Relaxed point defects in CaTi5O11 (Pnma)

Each is one defect in a periodic cell, named by the atoms that it adds and removes. Nearby atoms may have rearranged, and its site needn't be the most stable one. Unless it was free, the lattice is the bulk crystal's, which may come from another functional.

Ca in place of one Ti atom (Ca13O132Ti59, charge -2), loosely relaxed in r2SCAN:
204
Lattice="0 0 11.3016 12.0466 0 0 0 17.7914 0" pbc="T T T"
O 5.06 0.795 0.002
Ti 3.262 1.332 0
Ca 1.425 4.445 0.024
Ti 3.263 7.564 -0.001
Ti 5.21 10.266 0.001
O 8.552 12.024 0
O 5.461 12.067 0.008
O 5.461 14.621 0.01
O 8.553 14.662 0
Ti 5.21 16.422 0.001
Ti 7.136 13.344 0.08
O 5.261 4.45 1.653
Ti 1.121 13.344 1.798
O 0.951 16.961 1.846
O 11.08 0.763 1.858
O 2.87 0.929 1.87
O 7.312 1.284 1.865
Ti 9.283 1.317 1.878
Ti 0.79 1.354 1.891
O 9.532 3.095 1.857
O 0.52 3.151 1.895
Ca 7.505 4.449 1.854
O 0.524 5.743 1.893
O 9.533 5.801 1.856
Ti 0.793 7.54 1.89
O 7.313 7.608 1.864
Ti 9.284 7.577 1.876
O 2.873 7.966 1.87
O 11.082 8.131 1.857
O 0.951 9.723 1.85
O 9.146 9.887 1.878
Ti 2.75 10.231 1.882
O 4.747 10.253 1.885
Ti 11.231 10.275 1.877
O 2.532 12.018 1.869
O 11.493 12.073 1.874
Ca 4.579 13.344 1.906
O 6.94 13.344 1.886
O 11.492 14.613 1.875
O 2.533 14.667 1.869
O 4.747 16.436 1.885
Ti 11.23 16.41 1.876
Ti 2.751 16.455 1.881
O 9.146 16.798 1.878
Ti 10.916 4.446 1.958
Ca 10.61 13.345 3.742
O 5.061 0.844 3.77
O 8.95 0.925 3.764
O 1.184 1.212 3.768
Ti 3.225 1.303 3.768
Ti 6.857 1.374 3.763
O 3.175 3.022 3.766
O 6.891 3.125 3.76
Ca 1.368 4.45 3.785
Ca 4.892 4.44 3.754
O 11.067 4.45 3.767
O 6.885 5.771 3.763
O 3.184 5.871 3.768
Ti 6.858 7.521 3.762
Ti 3.231 7.589 3.767
O 1.19 7.676 3.768
O 8.952 7.97 3.763
O 5.064 8.058 3.767
O 6.98 9.728 3.765
O 3.115 9.902 3.768
Ti 8.775 10.237 3.764
Ti 5.21 10.26 3.768
O 10.776 10.272 3.762
O 8.555 12.023 3.77
O 5.463 12.063 3.772
O 0.928 13.343 3.76
Ti 7.139 13.344 3.846
O 5.462 14.625 3.773
O 8.555 14.664 3.77
Ti 5.21 16.427 3.768
Ti 8.775 16.45 3.764
O 10.776 16.414 3.762
O 3.115 16.785 3.768
O 6.979 16.96 3.763
Ti 0.79 1.354 5.644
O 0.521 3.151 5.648
Ti 0.792 7.541 5.644
O 9.146 9.887 5.649
Ti 11.231 10.276 5.649
O 11.492 12.073 5.639
Ti 1.121 13.344 5.567
O 11.492 14.613 5.64
Ti 11.231 16.41 5.649
O 9.147 16.799 5.649
O 11.08 0.763 5.669
O 2.87 0.929 5.666
O 7.312 1.289 5.662
Ti 9.283 1.317 5.651
O 9.534 3.095 5.68
Ca 7.508 4.447 5.658
Ti 10.921 4.447 5.733
O 0.524 5.744 5.652
O 9.534 5.8 5.682
O 7.312 7.607 5.662
Ti 9.284 7.577 5.65
O 2.873 7.967 5.665
O 11.081 8.131 5.665
O 0.951 9.723 5.688
Ti 2.75 10.231 5.654
O 4.747 10.253 5.653
O 2.531 12.019 5.652
Ca 4.579 13.344 5.671
O 6.94 13.344 5.652
O 2.532 14.667 5.652
O 4.747 16.435 5.652
Ti 2.75 16.455 5.654
O 0.951 16.961 5.688
O 5.254 4.445 5.865
O 5.059 0.795 7.537
O 8.941 0.93 7.534
O 1.264 1.349 7.541
Ti 3.262 1.334 7.535
Ti 6.842 1.363 7.539
Ca 1.429 4.446 7.55
O 11.121 4.447 7.54
O 1.265 7.549 7.54
Ti 6.842 7.532 7.538
Ti 3.262 7.564 7.535
O 8.943 7.965 7.533
O 5.06 8.103 7.534
O 6.979 9.731 7.535
O 3.123 9.875 7.54
Ti 8.774 10.24 7.532
Ti 5.209 10.266 7.535
O 10.771 10.282 7.531
O 8.552 12.024 7.539
O 5.462 12.067 7.537
O 0.923 13.344 7.528
Ca 10.609 13.345 7.51
O 5.462 14.621 7.537
O 8.553 14.662 7.539
Ti 5.21 16.422 7.535
Ti 8.775 16.447 7.532
O 10.771 16.404 7.531
O 3.125 16.811 7.539
O 6.98 16.956 7.533
O 3.455 3.111 7.565
O 6.677 3.129 7.591
Ti 4.883 4.449 7.566
O 3.457 5.786 7.564
O 6.671 5.767 7.591
Ti 7.136 13.344 7.614
Ti 1.119 13.344 9.333
O 11.092 0.774 9.414
O 2.89 0.942 9.419
O 7.322 1.247 9.413
Ti 9.289 1.313 9.415
Ti 0.804 1.367 9.419
O 9.53 3.096 9.419
O 0.545 3.164 9.422
O 5.206 4.445 9.417
Ca 7.497 4.446 9.411
O 0.547 5.73 9.423
O 9.531 5.799 9.419
Ti 0.805 7.528 9.418
O 7.323 7.649 9.412
Ti 9.29 7.581 9.414
O 2.891 7.954 9.418
O 11.092 8.121 9.411
O 0.956 9.708 9.42
O 9.155 9.885 9.414
Ti 2.752 10.231 9.419
O 4.748 10.262 9.42
Ti 11.236 10.273 9.414
O 2.53 12.017 9.412
O 11.498 12.07 9.408
Ca 4.579 13.345 9.439
O 6.936 13.344 9.42
O 11.498 14.616 9.408
O 2.531 14.669 9.412
O 4.749 16.424 9.42
Ti 11.236 16.413 9.413
Ti 2.753 16.455 9.418
O 9.156 16.801 9.414
O 0.957 16.978 9.417
Ti 10.922 4.446 9.494
O 6.684 3.127 11.232
O 6.682 5.768 11.229
O 8.942 0.929 11.295
O 1.263 1.347 11.297
Ti 6.843 1.364 11.29
O 3.452 3.11 11.266
Ti 4.877 4.448 11.259
O 11.119 4.447 11.297
O 3.453 5.786 11.263
Ti 6.844 7.532 11.289
O 1.264 7.55 11.297
O 8.943 7.966 11.294
O 5.061 8.101 11.3
O 6.979 9.731 11.294
O 3.124 9.874 11.298
Ti 8.774 10.24 11.297
O 10.771 10.282 11.294
O 0.923 13.343 11.294
Ca 10.609 13.344 11.277
Ti 8.775 16.447 11.297
O 10.771 16.404 11.293
O 3.125 16.812 11.298
O 6.98 16.955 11.291

Ca in place of one Ti atom (Ca13O132Ti59, charge -1, atomic moments summing to 0.8 μB), loosely relaxed in r2SCAN:
204
Lattice="0 0 11.3016 12.0466 0 0 0 17.7914 0" pbc="T T T"
O 5.058 0.795 0.008
Ti 3.258 1.318 0.002
Ca 1.424 4.445 0.029
Ti 3.26 7.577 0.001
O 5.06 8.101 0.005
Ti 5.207 10.27 0
O 8.549 12.021 -0.001
O 5.463 12.066 0.008
O 5.463 14.621 0.009
O 8.55 14.666 -0.001
Ti 5.207 16.417 0
Ti 7.137 13.344 0.079
O 5.301 4.446 1.647
Ti 1.119 13.344 1.798
O 0.951 16.966 1.847
O 11.08 0.766 1.856
O 2.872 0.932 1.871
O 7.304 1.301 1.865
Ti 9.29 1.316 1.878
Ti 0.792 1.354 1.892
O 9.539 3.092 1.858
O 0.524 3.151 1.895
Ca 7.548 4.449 1.864
O 0.527 5.742 1.894
O 9.541 5.802 1.858
Ti 0.794 7.541 1.892
O 7.305 7.593 1.864
Ti 9.292 7.579 1.878
O 2.875 7.962 1.87
O 11.082 8.128 1.854
O 0.951 9.718 1.85
O 9.143 9.88 1.878
Ti 2.749 10.235 1.883
O 4.747 10.25 1.885
Ti 11.231 10.277 1.877
O 2.531 12.019 1.867
O 11.492 12.072 1.874
Ca 4.579 13.344 1.906
O 6.94 13.344 1.886
O 11.492 14.615 1.874
O 2.532 14.666 1.867
O 4.747 16.437 1.884
Ti 11.231 16.409 1.876
Ti 2.749 16.45 1.882
O 9.143 16.806 1.877
Ti 10.928 4.446 1.957
Ca 10.609 13.345 3.742
O 5.062 0.844 3.77
O 8.946 0.929 3.764
O 1.187 1.219 3.769
Ti 3.226 1.302 3.768
Ti 6.855 1.365 3.764
O 3.189 3.023 3.764
O 6.878 3.126 3.757
Ca 1.373 4.448 3.786
Ca 4.893 4.443 3.761
O 11.071 4.448 3.768
O 6.873 5.769 3.758
O 3.195 5.871 3.767
Ti 6.857 7.53 3.763
Ti 3.23 7.592 3.767
O 1.192 7.672 3.768
O 8.949 7.966 3.763
O 5.064 8.055 3.766
O 6.978 9.719 3.765
O 3.115 9.899 3.768
Ti 8.776 10.237 3.764
Ti 5.209 10.265 3.768
O 10.774 10.268 3.762
O 8.553 12.021 3.77
O 5.463 12.062 3.772
O 0.927 13.343 3.76
Ti 7.141 13.344 3.846
O 5.463 14.626 3.773
O 8.554 14.666 3.77
Ti 5.209 16.422 3.768
Ti 8.776 16.449 3.764
O 10.774 16.418 3.762
O 3.115 16.787 3.768
O 6.978 16.968 3.763
Ti 0.792 1.354 5.644
O 0.524 3.152 5.649
Ca 7.538 4.448 5.648
Ti 0.793 7.541 5.643
Ti 9.29 7.577 5.65
O 9.143 9.88 5.65
Ti 11.231 10.277 5.649
O 11.492 12.071 5.64
Ti 1.119 13.344 5.568
O 11.492 14.615 5.641
Ti 11.231 16.41 5.649
O 9.143 16.807 5.65
O 11.079 0.767 5.671
O 2.872 0.933 5.666
O 7.304 1.305 5.662
Ti 9.289 1.317 5.65
O 9.537 3.094 5.679
Ti 10.929 4.447 5.731
O 0.526 5.743 5.651
O 9.538 5.8 5.68
O 7.305 7.591 5.662
O 2.875 7.963 5.665
O 11.081 8.127 5.668
O 0.951 9.718 5.689
Ti 2.749 10.236 5.653
O 4.746 10.251 5.654
O 2.531 12.019 5.654
Ca 4.579 13.344 5.669
O 6.94 13.344 5.652
O 2.532 14.667 5.654
O 4.747 16.437 5.653
Ti 2.749 16.451 5.653
O 0.951 16.967 5.688
O 5.292 4.439 5.865
O 5.059 0.796 7.533
O 8.931 0.937 7.536
Ti 3.259 1.322 7.533
Ti 6.838 1.349 7.531
O 1.268 1.356 7.541
Ca 1.427 4.446 7.544
O 11.123 4.447 7.541
O 1.269 7.54 7.541
Ti 6.839 7.544 7.531
Ti 3.26 7.576 7.532
O 8.934 7.958 7.535
O 5.06 8.101 7.53
O 6.977 9.715 7.546
O 3.123 9.866 7.54
Ti 8.775 10.239 7.533
Ti 5.208 10.27 7.536
O 10.767 10.277 7.532
O 8.549 12.021 7.54
O 5.463 12.066 7.537
O 0.921 13.343 7.528
Ca 10.607 13.345 7.509
O 5.463 14.622 7.537
O 8.55 14.666 7.54
Ti 5.207 16.418 7.535
Ti 8.776 16.448 7.533
O 10.767 16.409 7.532
O 3.124 16.82 7.54
O 6.977 16.972 7.545
O 3.472 3.112 7.553
O 6.653 3.133 7.584
Ti 4.87 4.449 7.582
O 3.474 5.785 7.55
O 6.648 5.762 7.585
Ti 7.137 13.344 7.613
Ti 1.116 13.344 9.334
O 11.09 0.784 9.414
O 2.894 0.953 9.419
O 7.303 1.304 9.415
Ti 9.297 1.321 9.415
Ti 0.807 1.368 9.418
O 9.528 3.102 9.42
O 0.55 3.167 9.422
O 5.205 4.444 9.41
Ca 7.506 4.448 9.409
O 0.551 5.727 9.423
O 9.529 5.794 9.42
Ti 0.807 7.526 9.418
O 7.305 7.595 9.415
Ti 9.297 7.575 9.414
O 2.896 7.943 9.418
O 11.091 8.112 9.411
O 0.956 9.7 9.42
O 9.151 9.872 9.415
Ti 2.75 10.235 9.418
O 4.745 10.26 9.42
Ti 11.236 10.273 9.414
O 2.53 12.017 9.411
O 11.497 12.068 9.408
Ca 4.578 13.345 9.438
O 6.936 13.344 9.419
O 11.498 14.619 9.408
O 2.53 14.67 9.411
O 4.746 16.427 9.42
Ti 11.236 16.414 9.414
Ti 2.751 16.451 9.418
O 9.152 16.815 9.414
O 0.956 16.986 9.418
Ti 10.93 4.447 9.492
O 6.651 3.131 11.243
Ti 4.863 4.447 11.222
O 6.65 5.763 11.24
O 8.932 0.937 11.293
Ti 6.838 1.346 11.3
O 1.268 1.355 11.298
O 3.471 3.111 11.279
O 11.122 4.447 11.297
O 3.473 5.784 11.277
O 1.269 7.541 11.297
Ti 6.839 7.548 11.298
O 8.934 7.959 11.293
O 6.977 9.716 11.284
O 3.123 9.866 11.298
Ti 8.775 10.239 11.297
O 10.768 10.277 11.293
O 0.921 13.343 11.293
Ca 10.607 13.344 11.277
Ti 8.776 16.447 11.296
O 10.768 16.409 11.293
O 3.124 16.82 11.297
O 6.977 16.97 11.281

Ti in place of one O atom (Ca12O131Ti61, charge +2), loosely relaxed in r2SCAN:
204
Lattice="0 0 11.3016 12.0466 0 0 0 17.7914 0" pbc="T T T"
O 5.097 0.776 0.032
O 8.949 0.972 -0.001
O 1.302 1.365 0.004
Ti 6.859 1.373 0.001
Ca 1.432 4.399 0.023
O 11.113 4.444 0.006
O 3.467 5.744 0.002
O 6.562 5.736 0.005
O 1.266 7.556 0.009
O 8.889 7.941 0
O 5.024 8.117 0.005
O 5.462 12.114 0.045
O 8.558 14.659 0.028
Ti 8.803 16.444 0
O 10.788 16.419 0.015
O 3.164 16.819 0.009
O 7.02 17.015 0.01
Ti 7.168 13.313 0.059
O 0.897 9.724 1.836
Ti 2.722 10.024 1.778
O 11.396 12.09 1.84
Ti 1.059 13.433 1.77
O 11.116 0.794 1.871
O 2.927 0.931 1.888
Ti 0.832 1.38 1.885
O 7.331 1.375 1.89
Ti 9.319 1.358 1.869
O 9.516 3.133 1.883
O 0.56 3.163 1.894
O 5.094 4.457 1.889
Ca 7.459 4.452 1.857
O 0.526 5.731 1.887
O 9.485 5.803 1.906
Ti 0.753 7.52 1.877
O 7.249 7.582 1.881
Ti 9.249 7.587 1.88
O 2.876 7.938 1.888
O 11.049 8.102 1.909
O 9.126 9.87 1.88
O 4.712 10.25 1.881
Ti 11.189 10.302 1.859
O 6.974 13.262 1.944
Ca 4.711 13.668 1.854
O 2.537 14.639 1.856
O 4.779 16.301 1.886
Ti 2.773 16.457 1.879
Ti 11.262 16.456 1.885
O 9.175 16.84 1.884
O 0.989 16.984 1.884
Ti 10.908 4.486 1.966
O 11.565 14.635 1.965
Ti 4.902 4.412 3.684
O 6.906 9.915 3.744
Ti 5.134 10.201 3.745
Ti 2.602 11.889 3.73
O 4.423 12.181 3.696
O 1.06 13.072 3.736
O 5.101 0.768 3.76
O 8.962 0.96 3.771
Ti 3.284 1.307 3.772
O 1.302 1.366 3.773
Ti 6.857 1.38 3.77
O 3.509 3.09 3.76
O 6.57 3.18 3.76
Ca 1.422 4.395 3.791
O 11.113 4.451 3.765
O 3.473 5.765 3.769
O 6.542 5.771 3.76
Ti 3.212 7.512 3.772
Ti 6.792 7.537 3.76
O 1.263 7.551 3.766
O 8.826 7.981 3.759
O 5.003 8.215 3.756
O 2.944 9.916 3.763
Ti 8.778 10.276 3.762
O 10.756 10.31 3.765
O 8.634 12.063 3.755
Ca 10.686 13.247 3.77
Ti 7.366 13.538 3.819
O 5.648 14.638 3.791
O 8.736 14.738 3.82
Ti 5.271 16.439 3.776
O 10.831 16.54 3.772
Ti 8.861 16.579 3.777
O 3.172 16.813 3.761
O 7.034 17.009 3.768
O 7.329 1.375 5.645
Ca 7.462 4.439 5.633
O 5.097 4.452 5.646
O 0.532 5.726 5.643
O 9.483 5.792 5.629
O 7.251 7.584 5.636
Ti 9.249 7.573 5.641
O 11.045 8.09 5.61
O 9.121 9.871 5.637
O 4.741 10.26 5.618
O 6.952 13.207 5.574
O 11.561 14.626 5.556
O 2.546 14.656 5.591
Ti 2.771 16.449 5.648
O 4.775 16.361 5.647
Ti 11.276 16.427 5.649
O 11.119 0.799 5.698
O 2.931 0.942 5.653
Ti 0.83 1.381 5.664
Ti 9.327 1.352 5.673
O 9.524 3.129 5.663
O 0.555 3.166 5.666
Ti 10.916 4.479 5.733
Ti 0.759 7.521 5.664
O 2.879 7.913 5.664
O 0.908 9.663 5.655
Ti 2.739 10.055 5.72
Ti 11.209 10.266 5.662
O 11.506 12.064 5.707
Ti 1.105 13.358 5.723
Ca 4.665 13.513 5.706
O 9.191 16.852 5.665
O 0.99 16.995 5.661
O 2.417 11.939 5.755
Ti 4.908 4.438 7.449
O 5.09 0.778 7.519
O 8.943 0.965 7.541
Ti 3.293 1.326 7.538
O 1.306 1.359 7.541
Ti 6.853 1.372 7.535
O 3.51 3.102 7.532
O 6.569 3.163 7.531
O 11.114 4.473 7.533
O 6.58 5.726 7.513
O 3.482 5.758 7.538
O 1.259 7.532 7.537
Ti 6.809 7.522 7.533
O 8.898 7.923 7.522
O 5.052 8.093 7.527
O 6.969 9.703 7.534
Ti 8.767 10.231 7.528
O 10.753 10.19 7.526
Ti 5.217 10.285 7.532
O 8.605 12.018 7.518
O 5.469 12.083 7.502
Ca 10.599 13.422 7.531
O 8.521 14.676 7.501
O 10.795 16.333 7.539
Ti 5.251 16.429 7.545
Ti 8.794 16.451 7.539
O 3.156 16.794 7.531
O 7.009 17.007 7.522
Ca 1.433 4.434 7.56
Ti 3.267 7.53 7.56
O 3.161 9.823 7.576
Ti 7.161 13.297 7.593
O 0.916 13.439 7.566
O 5.563 14.636 7.573
O 2.533 12.033 9.321
O 11.106 0.781 9.412
O 2.926 0.945 9.42
Ti 9.315 1.35 9.419
Ti 0.822 1.37 9.419
O 7.316 1.358 9.42
O 9.523 3.123 9.415
O 0.546 3.158 9.419
O 5.103 4.463 9.417
Ca 7.468 4.459 9.391
O 0.544 5.725 9.438
O 9.505 5.783 9.432
Ti 0.782 7.523 9.422
O 7.278 7.535 9.415
Ti 9.273 7.563 9.412
O 2.888 7.898 9.428
O 11.071 8.092 9.425
O 0.949 9.693 9.405
O 9.125 9.848 9.407
Ti 2.733 10.257 9.39
O 4.772 10.316 9.413
Ti 11.229 10.268 9.401
O 11.474 12.061 9.36
O 7 13.24 9.411
Ca 4.612 13.301 9.425
Ti 1.131 13.359 9.386
Ti 11.262 16.415 9.425
Ti 2.771 16.454 9.419
O 4.773 16.455 9.418
O 9.172 16.808 9.42
O 0.98 16.99 9.422
Ti 10.926 4.464 9.504
O 11.531 14.618 9.497
O 2.556 14.671 9.464
Ti 4.917 4.426 11.215
O 3.12 9.953 11.243
O 5.606 14.654 11.233
Ti 3.29 1.314 11.3
O 3.52 3.09 11.297
O 6.57 3.169 11.297
Ti 3.26 7.505 11.273
Ti 6.787 7.532 11.293
O 6.95 9.706 11.288
Ti 8.756 10.205 11.283
Ti 5.206 10.321 11.292
O 10.748 10.257 11.279
O 8.559 11.994 11.297
O 0.969 13.168 11.296
Ca 10.582 13.273 11.256
Ti 5.261 16.444 11.279

Ti in place of one O atom (Ca12O131Ti61, charge +4), loosely relaxed in r2SCAN:
204
Lattice="0 0 11.3016 12.0466 0 0 0 17.7914 0" pbc="T T T"
O 5.099 0.765 0.023
Ca 1.435 4.365 0.018
O 11.115 4.422 0.01
O 3.457 5.714 0.007
O 6.561 5.741 0.005
O 1.281 7.58 0.034
O 8.897 7.962 0.002
O 5.014 8.118 0.018
Ti 5.211 10.333 0.008
O 0.972 13.176 0.019
O 8.566 14.656 0.014
O 10.793 16.449 0.006
O 3.156 16.816 0.004
O 5.438 12.127 0.064
Ti 7.16 13.322 0.053
Ti 2.767 9.908 1.804
O 11.406 12.141 1.844
Ti 0.866 13.615 1.761
Ca 4.739 13.725 1.848
O 2.495 14.632 1.84
O 11.11 0.815 1.861
O 2.92 0.92 1.882
Ti 0.847 1.397 1.88
O 7.321 1.37 1.883
Ti 9.284 1.377 1.863
O 9.498 3.145 1.889
O 0.571 3.168 1.899
O 5.093 4.464 1.894
Ca 7.46 4.48 1.857
O 0.521 5.738 1.887
O 9.51 5.824 1.903
Ti 0.751 7.51 1.895
O 7.266 7.579 1.884
Ti 9.26 7.605 1.88
O 2.896 7.915 1.92
O 11.073 8.155 1.908
O 0.926 9.813 1.868
O 9.137 9.873 1.881
O 4.729 10.23 1.905
Ti 11.203 10.326 1.855
O 6.976 13.28 1.939
O 11.465 14.68 1.92
O 4.76 16.283 1.878
Ti 2.764 16.456 1.871
Ti 11.221 16.596 1.865
O 9.165 16.859 1.874
O 0.976 16.99 1.863
Ti 10.902 4.489 1.97
O 4.405 12.211 3.647
O 1.174 13.021 3.582
Ti 4.905 4.39 3.686
O 8.608 12.055 3.749
O 5.097 0.752 3.756
O 8.957 0.956 3.764
Ti 3.281 1.296 3.771
O 1.299 1.356 3.769
Ti 6.851 1.378 3.768
O 3.51 3.076 3.76
O 6.566 3.172 3.759
Ca 1.426 4.389 3.798
O 11.118 4.443 3.765
O 3.475 5.752 3.794
O 6.559 5.765 3.764
O 1.274 7.549 3.785
Ti 3.222 7.492 3.814
Ti 6.807 7.525 3.766
O 8.84 7.993 3.762
O 5.013 8.208 3.781
O 2.963 9.904 3.817
O 6.917 9.906 3.763
Ti 5.155 10.176 3.772
Ti 8.782 10.272 3.763
O 10.769 10.36 3.767
Ti 2.627 11.887 3.754
Ca 10.628 13.2 3.786
Ti 7.35 13.536 3.815
O 5.648 14.644 3.795
O 8.734 14.729 3.822
Ti 5.261 16.442 3.772
O 10.827 16.539 3.752
Ti 8.843 16.572 3.772
O 3.158 16.806 3.752
O 7.027 17.001 3.757
O 11.608 14.614 5.472
O 2.925 0.924 5.648
O 7.329 1.369 5.64
Ca 7.469 4.44 5.632
O 5.101 4.456 5.649
O 0.536 5.722 5.649
O 9.494 5.793 5.628
O 7.267 7.585 5.64
Ti 9.256 7.569 5.648
O 11.057 8.11 5.607
O 9.14 9.877 5.639
O 4.737 10.286 5.634
O 6.94 13.193 5.57
O 2.518 14.632 5.55
O 4.761 16.347 5.64
Ti 2.769 16.432 5.639
Ti 11.27 16.462 5.637
O 11.118 0.767 5.686
Ti 0.832 1.379 5.661
Ti 9.318 1.351 5.667
O 9.53 3.121 5.666
O 0.551 3.156 5.67
Ti 10.919 4.473 5.739
Ti 0.761 7.507 5.684
O 2.89 7.922 5.695
O 0.917 9.66 5.683
Ti 11.214 10.256 5.663
O 2.416 11.893 5.681
O 11.555 12.08 5.693
Ca 4.665 13.513 5.693
O 9.192 16.847 5.654
O 0.985 16.98 5.661
Ti 2.738 10.022 5.778
Ti 1.033 13.408 5.789
Ti 4.919 4.419 7.449
O 5.088 0.762 7.511
O 8.942 0.953 7.533
O 1.306 1.346 7.535
Ti 3.293 1.317 7.531
Ti 6.848 1.367 7.53
O 3.514 3.09 7.527
O 6.567 3.158 7.53
O 11.119 4.485 7.536
O 6.589 5.727 7.515
Ti 6.818 7.515 7.537
O 8.913 7.93 7.527
O 5.058 8.098 7.538
O 6.98 9.708 7.542
Ti 8.775 10.233 7.529
O 10.771 10.218 7.522
O 8.611 12.02 7.519
O 5.462 12.082 7.507
O 0.934 13.477 7.543
O 8.512 14.671 7.491
O 10.806 16.277 7.509
Ti 5.247 16.424 7.539
Ti 8.786 16.446 7.529
O 3.145 16.764 7.523
O 7.008 16.996 7.511
Ca 1.438 4.432 7.567
O 3.488 5.746 7.561
O 1.269 7.525 7.558
Ti 3.281 7.506 7.596
O 3.162 9.818 7.595
Ti 5.236 10.285 7.55
Ti 7.154 13.291 7.586
Ca 10.567 13.426 7.56
O 5.559 14.631 7.566
O 2.508 12.035 9.316
O 11.517 12.068 9.341
O 11.105 0.767 9.384
O 2.923 0.921 9.412
O 7.317 1.349 9.411
Ti 0.818 1.368 9.408
Ti 9.316 1.354 9.41
O 9.521 3.125 9.402
O 0.545 3.154 9.408
O 5.109 4.459 9.42
Ca 7.476 4.469 9.39
O 9.518 5.792 9.445
Ti 0.786 7.519 9.442
O 7.286 7.537 9.42
Ti 9.277 7.565 9.415
O 11.082 8.113 9.44
O 0.962 9.697 9.415
O 9.144 9.856 9.407
Ti 2.741 10.251 9.418
O 4.762 10.329 9.427
Ti 11.239 10.26 9.401
O 6.993 13.236 9.407
Ca 4.615 13.309 9.422
O 4.763 16.442 9.412
Ti 11.259 16.412 9.414
Ti 2.766 16.455 9.412
O 9.181 16.793 9.405
O 0.974 16.976 9.414
Ti 10.927 4.464 9.509
O 0.545 5.728 9.462
O 2.901 7.914 9.452
Ti 1.136 13.348 9.451
O 11.53 14.606 9.504
O 2.532 14.659 9.486
Ti 4.93 4.399 11.213
Ca 10.522 13.217 11.215
O 5.614 14.663 11.219
O 8.946 0.977 11.292
Ti 3.289 1.3 11.29
O 1.301 1.37 11.297
Ti 6.858 1.372 11.289
O 3.53 3.072 11.289
O 6.573 3.167 11.296
Ti 3.268 7.464 11.28
Ti 6.783 7.531 11.297
O 6.946 9.71 11.289
O 3.113 10.004 11.275
Ti 8.751 10.193 11.285
O 10.76 10.317 11.28
O 8.524 11.979 11.293
Ti 8.797 16.441 11.285
Ti 5.258 16.453 11.268
O 7.023 17.011 11.3
